Relaxed crystal structures

Ru2Al3 (P-3m1), relaxed in r2SCAN:
{"group": "P-3m1", "cell": {"a": 4.188, "c": 5.045}, "sites": [["Al", "1a", 0, 0, 0], ["Ru", "2d", "1/3", "2/3", 0.154], ["Al", "2d", "1/3", "2/3", 0.6463]]}

Ir2Be3 (P-3m1), relaxed in r2SCAN:
{"group": "P-3m1", "cell": {"a": 3.868, "c": 4.597}, "sites": [["Be", "1a", 0, 0, 0], ["Ir", "2d", "1/3", "2/3", 0.1715], ["Be", "2d", "1/3", "2/3", 0.6542]]}

Co2Be3 (P-3m1), no spin, relaxed in r2SCAN:
{"group": "P-3m1", "cell": {"a": 3.625, "c": 4.296}, "sites": [["Be", "1a", 0, 0, 0], ["Co", "2d", "1/3", "2/3", 0.144], ["Be", "2d", "1/3", "2/3", 0.64]]}

Cr2Ir3 (P-3m1), relaxed in r2SCAN:
{"group": "P-3m1", "cell": {"a": 2.716, "c": 10.808}, "sites": [["Ir", "1a", 0, 0, 0], ["Cr", "2d", "1/3", "2/3", 0.2004], ["Ir", "2d", "1/3", "2/3", 0.6074]]}

Cr2Ir3 (P-3m1), no spin, relaxed in r2SCAN:
{"group": "P-3m1", "cell": {"a": 2.667, "c": 10.74}, "sites": [["Ir", "1a", 0, 0, 0], ["Cr", "2d", "1/3", "2/3", 0.2003], ["Ir", "2d", "1/3", "2/3", 0.611]]}

Cr2Ru2C (P-3m1), relaxed in PBE:
{"group": "P-3m1", "cell": {"a": 2.775, "c": 8.515}, "sites": [["C", "1a", 0, 0, 0], ["Cr", "2d", "1/3", "2/3", 0.129], ["Ru", "2d", "1/3", "2/3", 0.624]]}

Cr2Ru2C (P-3m1), relaxed in r2SCAN:
{"group": "P-3m1", "cell": {"a": 2.765, "c": 8.529}, "sites": [["C", "1a", 0, 0, 0], ["Cr", "2d", "1/3", "2/3", 0.1323], ["Ru", "2d", "1/3", "2/3", 0.6228]]}

Cr2Ru2C (P-3m1), no spin, relaxed in r2SCAN:
{"group": "P-3m1", "cell": {"a": 2.762, "c": 8.445}, "sites": [["C", "1a", 0, 0, 0], ["Cr", "2d", "1/3", "2/3", 0.1294], ["Ru", "2d", "1/3", "2/3", 0.6242]]}

Ru2Ir2Zn (P-3m1), relaxed in r2SCAN:
{"group": "P-3m1", "cell": {"a": 2.725, "c": 10.723}, "sites": [["Zn", "1a", 0, 0, 0], ["Ir", "2d", "1/3", "2/3", 0.2028], ["Ru", "2d", "1/3", "2/3", 0.596]]}

Rh4Ir (P-3m1), relaxed in r2SCAN:
{"group": "P-3m1", "cell": {"a": 2.696, "c": 10.995}, "sites": [["Ir", "1a", 0, 0, 0], ["Rh", "2d", "1/3", "2/3", 0.1998], ["Rh", "2d", "1/3", "2/3", 0.6005]]}
